Relaxed structures from a DFT study of these cases:
- HfCl4 adsorbed on a full inhibitor layer of butylphosphonic acid (bound by BuPO3H2 + OH* → PC4H10O3* + H2O; 3.4 per nm²) on amorphous MoO3 with 4.1 OH per nm² (a model of molybdenum's native oxide)
- the reaction [C4H9O3P]H* + HfCl4 → [C4H9O3P]HfCl3* + HCl at a full inhibitor layer of butylphosphonic acid (bound by BuPO3H2 + OH* → PC4H10O3* + H2O; 3.4 per nm²) on amorphous MoO3 with 4.1 OH per nm² (a model of molybdenum's native oxide)
- HfCl4 adsorbed on a full inhibitor layer of butylphosphonic acid (bound by BuPO3H2 + OH* → PC4H10O3* + H2O; 3.4 per nm²), less one molecule per cell, on amorphous MoO3 with 4.1 OH per nm² (a model of molybdenum's native oxide)
- the reaction O-H* + HfCl4 → O-HfCl3* + HCl at a full inhibitor layer of butylphosphonic acid (bound by BuPO3H2 + OH* → PC4H10O3* + H2O; 3.4 per nm²), less one molecule per cell, on amorphous MoO3 with 4.1 OH per nm² (a model of molybdenum's native oxide)
- the reaction [C4H9O3P]H* + HfCl4 → [C4H9O3P]HfCl3* + HCl at a full inhibitor layer of butylphosphonic acid (bound by BuPO3H2 + OH* → PC4H10O3* + H2O; 3.4 per nm²), less one molecule per cell, on amorphous MoO3 with 4.1 OH per nm² (a model of molybdenum's native oxide)

They can include metastable forms and reference structures, such as a clean host or a free molecule. Learned potentials proposed many of the starting structures, and made any amorphous part.

A slab (C16H42Mo24O83P4), relaxed in r2SCAN+rVV10 with the first 43 atoms held:
169
Lattice="13 0 0 -6.5 11.2583 0 0 0 30" pbc="T T F"
O -2.151 4.494 6
O -0.95 9.185 7.229
O 8.567 1.091 7.396
Mo -2.117 4.834 7.626
O -1.539 6.527 7.747
O 6.435 5.624 7.984
O 9.152 5.327 8.115
O -0.499 4.087 8.322
O 10.257 3.019 8.43
O 5.813 8.746 8.506
O 2.169 2.164 8.592
O 3.189 4.625 8.637
Mo -1.074 8.255 8.609
O 0.763 7.199 8.722
Mo 8.963 1.84 8.828
O 2.924 8.847 8.979
O 7.749 3.328 9.081
Mo 7.602 5.463 9.164
O -2.623 8.65 9.317
O 4.824 2.537 9.488
Mo 2.947 3.269 9.6
O 0.022 9.267 9.84
O 9.829 0.616 9.915
O -0.38 1.605 9.937
O 7.693 7.056 9.885
Mo 1.635 8.255 9.87
Mo -0.291 3.282 9.985
O -5.095 9.765 10.029
O 7.378 1.193 10.089
Mo 6.277 8.704 10.109
O -2.503 11.09 10.23
Mo 6.331 2.698 10.397
O 1.331 3.843 10.587
O 6.424 4.612 10.554
O -1.199 6.78 10.633
O 5.244 7.024 10.683
O 5.21 9.742 10.908
Mo -3.538 9.984 10.949
O 9.081 5.018 10.977
O -1.529 3.874 11.064
O 2.178 7.141 11.236
O 3.85 4.557 11.278
O 2.118 9.838 11.312
O 2.942 2.059 11.473
Mo 9.027 0.256 11.653
O 9.067 2.43 11.679
Mo 4.925 5.747 11.864
O -2.666 8.604 11.999
O 6.008 2.513 12.066
Mo 9.68 4.012 12.283
Mo -1.485 7.232 12.265
O 7.23 8.238 12.361
O -4.125 10.862 12.352
O 10.315 0.173 12.706
O 0.251 7.734 12.697
O 7.562 0.565 12.923
O -2.132 5.747 12.903
O 6.153 5.12 13.045
Mo 2.675 1.64 13.148
O 1.6 5.247 13.138
O 3.878 6.598 13.068
Mo 1.909 6.878 13.148
O 4.608 0.76 13.288
O 0.815 1.866 13.261
O 11.198 3.07 13.34
O 8.707 4.325 13.696
Mo 6.182 1.257 13.9
O 3.267 2.998 13.949
Mo 7.153 8.422 14.084
O -1.675 7.764 14.447
O 2.653 8.315 14.414
Mo -0.505 2.523 14.455
O 6.009 9.758 14.478
O 6.293 2.953 14.633
O 6.66 6.86 14.811
O -4.28 8.796 14.769
O 2.577 0.522 14.945
Mo 6.343 4.848 14.958
O 0.979 6.805 15.028
O 6.254 0.328 15.325
O 0.406 3.692 15.258
O 12.197 1.09 15.461
P 1.745 7.992 15.64
H -1.421 10.336 15.612
O 4.86 5.034 15.697
O 10.893 3.632 15.806
O 3.634 10.594 15.768
O 0.765 9.169 15.921
O -3.357 6.211 16.03
Mo -2.4 7.806 16.014
O -2.176 9.865 16.023
Mo 5.269 10.393 16.235
O 7.517 4.774 16.279
Mo -3.938 10.808 16.428
Mo 9.515 4.338 16.545
H 1.052 9.941 16.452
H 9.011 0.088 16.681
O 8.61 2.574 16.694
O -5.677 10.6 16.696
H 3.598 7.211 16.859
O 5.327 8.796 16.86
H 5.861 2.002 17.054
O -1.167 7.437 17.092
C 2.58 7.498 17.136
O 8.234 0.204 17.287
H 2.058 6.582 17.434
O -3.757 8.794 17.391
H 6.5 7.784 17.532
O 3.053 0.59 17.651
H -1.013 2.798 17.677
H 0.642 2.222 17.847
P 8.069 1.68 17.857
O 7.262 7.292 17.927
O 11.534 0.052 17.952
C 6.308 1.911 18.046
H -0.319 5.088 18.018
H 2.993 9.465 17.959
H 4.008 3.485 18.118
O 9.925 4.47 18.166
C 2.569 8.514 18.28
C -0.274 2.449 18.403
H 1.355 4.763 18.411
H 5.909 0.99 18.486
H 6.399 4.026 18.494
P -4.663 8.236 18.58
H 1.534 8.722 18.57
C 5.969 3.114 18.925
C 0.354 4.857 18.85
H -2.962 6.591 18.902
P 12.109 0.931 19.094
O 8.775 1.896 19.148
C 4.467 3.301 19.097
H 4.4 7.888 19.203
H 0.554 6.947 19.425
O -5.233 9.341 19.382
H 4.024 2.372 19.469
C -0.046 3.523 19.468
C 3.35 8.02 19.49
C -3.633 7.156 19.553
H -5.859 10.598 19.606
H 10.061 1.513 19.684
H 4.615 5.377 19.689
H 7.981 5.529 19.8
H 2.98 7.034 19.782
O 0.224 0.245 19.883
H 6.439 2.985 19.904
C 0.308 5.983 19.872
H -0.971 3.657 20.035
C 4.164 4.449 20.047
O 10.971 1.22 20.089
H 0.716 3.193 20.182
H 3.09 4.614 20.151
H -3.007 7.822 20.155
H -0.694 6.068 20.298
C 8.561 6.201 20.438
H 3.603 9.98 20.391
H -2.774 4.89 20.739
H 1.001 5.805 20.7
C 3.246 8.985 20.662
H 4.568 4.249 21.042
H 7.84 6.768 21.038
H 2.209 9.083 20.993
H 8.24 3.596 21.431
C 9.461 5.377 21.35
H 3.837 8.64 21.511
H -3.014 6.044 22.043
C 8.686 4.317 22.12
H 7.883 4.765 22.711
H 9.336 3.765 22.8

A slab (C16H42Mo24O83P4), relaxed in r2SCAN+rVV10 with the first 43 atoms held:
169
Lattice="13 0 0 -6.5 11.2583 0 0 0 30" pbc="T T F"
O -2.151 4.494 6
O -0.95 9.185 7.229
O 8.567 1.091 7.396
Mo -2.117 4.834 7.626
O -1.539 6.527 7.747
O 6.435 5.624 7.984
O 9.152 5.327 8.115
O -0.499 4.087 8.322
O 10.257 3.019 8.43
O 5.813 8.746 8.506
O 2.169 2.164 8.592
O 3.189 4.625 8.637
Mo -1.074 8.255 8.609
O 0.763 7.199 8.722
Mo 8.963 1.84 8.828
O 2.924 8.847 8.979
O 7.749 3.328 9.081
Mo 7.602 5.463 9.164
O -2.623 8.65 9.317
O 4.824 2.537 9.488
Mo 2.947 3.269 9.6
O 0.022 9.267 9.84
O 9.829 0.616 9.915
O -0.38 1.605 9.937
O 7.693 7.056 9.885
Mo 1.635 8.255 9.87
Mo -0.291 3.282 9.985
O -5.095 9.765 10.029
O 7.378 1.193 10.089
Mo 6.277 8.704 10.109
O -2.503 11.09 10.23
Mo 6.331 2.698 10.397
O 1.331 3.843 10.587
O 6.424 4.612 10.554
O -1.199 6.78 10.633
O 5.244 7.024 10.683
O 5.21 9.742 10.908
Mo -3.538 9.984 10.949
O 9.081 5.018 10.977
O -1.529 3.874 11.064
O 2.178 7.141 11.236
O 3.85 4.557 11.278
O 2.118 9.838 11.312
O 3.029 2.037 11.464
Mo 9.038 0.255 11.642
O 9.076 2.432 11.692
Mo 4.907 5.757 11.871
O -2.694 8.586 11.981
O 5.992 2.474 12.066
Mo 9.662 4.029 12.295
Mo -1.503 7.223 12.265
O 7.13 8.32 12.412
O -4.068 10.871 12.368
O 10.32 0.181 12.706
O 0.226 7.729 12.701
O 7.557 0.58 12.868
O -2.13 5.73 12.906
O 6.133 5.132 13.048
Mo 2.728 1.657 13.145
O 0.835 1.888 13.084
O 1.54 5.218 13.094
O 3.845 6.579 13.091
Mo 1.88 6.847 13.136
O 11.159 3.087 13.421
O 4.661 0.752 13.539
O 8.648 4.363 13.657
O 3.28 3.05 13.906
Mo 6.294 1.308 13.963
Mo 7.005 8.497 14.138
Mo -0.458 2.428 14.32
O 2.568 8.384 14.335
O -1.767 7.829 14.404
O 6.345 2.994 14.641
O 5.847 9.772 14.572
O 6.518 6.902 14.837
H -2.107 10.338 14.828
O 2.402 0.633 14.893
O -4.449 8.901 14.851
Mo 6.295 4.932 14.981
O 1.034 6.753 15.017
O 0.362 3.575 15.231
O 6.663 0.388 15.369
O 12.069 1.063 15.361
H 0.715 9.983 15.537
P 1.75 8.003 15.601
O 4.791 4.99 15.692
O -2.298 10.062 15.738
O 3.459 10.504 15.836
O -2.155 4.114 15.922
Mo -2.495 7.996 15.972
O 0.776 9.135 16.022
O -3.586 6.52 16.103
O 7.444 4.892 16.313
Mo 5.066 10.556 16.342
Mo -4.045 10.987 16.444
Mo 9.467 4.648 16.734
H 3.725 7.578 16.784
O -5.752 10.824 16.796
H 7.519 0.465 16.967
O 8.695 2.843 16.995
C 2.665 7.506 17.048
O -1.285 7.612 17.068
O 5.337 9.027 17.089
H 2.444 6.442 17.185
H 5.832 2.698 17.427
O -3.652 9.124 17.443
H -0.514 2.643 17.454
O 3.054 0.82 17.574
H 0.279 4.84 17.66
O 7.906 0.627 17.849
H 6.602 8.249 17.841
O 11.29 0.351 17.942
H 2.503 9.371 18.138
P 8.007 2.154 18.224
H 1.574 3.844 18.294
O 9.91 4.922 18.334
O 7.363 7.772 18.268
C 2.372 8.302 18.323
C 6.355 2.819 18.383
C -0.395 2.991 18.48
C 0.553 4.189 18.496
H 6.464 3.896 18.551
H 1.321 8.167 18.6
H -1.383 3.32 18.816
P -4.448 8.671 18.756
H 0.988 1.361 18.938
H 3.685 2.974 18.85
H -2.795 6.971 19.025
H 4.315 8.084 19.211
H 5.345 1.131 19.268
C 0.07 1.807 19.336
P 11.807 0.552 19.406
C 5.56 2.174 19.52
O 8.762 2.308 19.499
C 3.275 7.866 19.472
O -4.844 9.889 19.517
H 3.21 6.779 19.598
C -3.391 7.592 19.695
C 4.253 2.913 19.783
C 0.499 4.982 19.795
H 1.204 5.815 19.785
H 6.821 10.236 19.792
H 9.83 1.562 19.903
H -0.501 5.396 19.945
O 5.827 10.491 19.995
H 4.478 3.942 20.084
H 8.144 6.07 20.097
H -2.7 8.255 20.225
O 10.638 0.981 20.287
H 0.267 2.096 20.372
H 6.167 2.164 20.43
H 3.123 1.223 20.532
H 0.737 4.368 20.666
C 8.816 6.714 20.67
H 2.978 9.653 20.66
C 2.912 8.568 20.772
C 3.417 2.226 20.853
H -2.613 5.273 20.873
H 2.51 2.791 21.07
H 1.891 8.323 21.076
H 8.185 7.341 21.31
C -3.275 5.844 21.53
H 3.585 8.28 21.58
H 3.978 2.129 21.786
H 8.348 4.198 21.783
H -2.635 6.483 22.149
C 8.93 4.884 22.403
H 9.588 4.281 23.031
H 8.241 5.422 23.058
